Relaxed surfaces of YAl2C2 (P63/mmc)

Miller indices refer to the conventional cell with roughly a = 3.5 Å, c = 26.4 Å. A slab's termination, or an adsorbate's site, needn't be the most stable one. Unless it was free, the lattice is the bulk crystal's, which may come from another functional.

A (0001) slab (8 Al, 8 C and 4 Y atoms), relaxed in r2SCAN:
20
Lattice="3.4263 0 0 -1.7131 2.9673 0 0 0 39.9274" pbc="T T F"
Al 0 1.978 7.825
C 1.713 0.989 8.27
Y 0 0 10.069
C 0 1.978 11.855
Al 1.713 0.989 12.31
Al 0 1.978 14.01
C 1.713 0.989 14.462
Y 0 0 16.372
C 0 1.978 17.757
Al 1.713 0.989 18.665
Al 1.713 0.989 21.262
C 0 1.978 22.17
Y 0 0 23.555
C 1.713 0.989 25.465
Al 0 1.978 25.917
Al 1.713 0.989 27.617
C 0 1.978 28.073
Y 0 0 29.858
C 1.713 0.989 31.658
Al 0 1.978 32.103
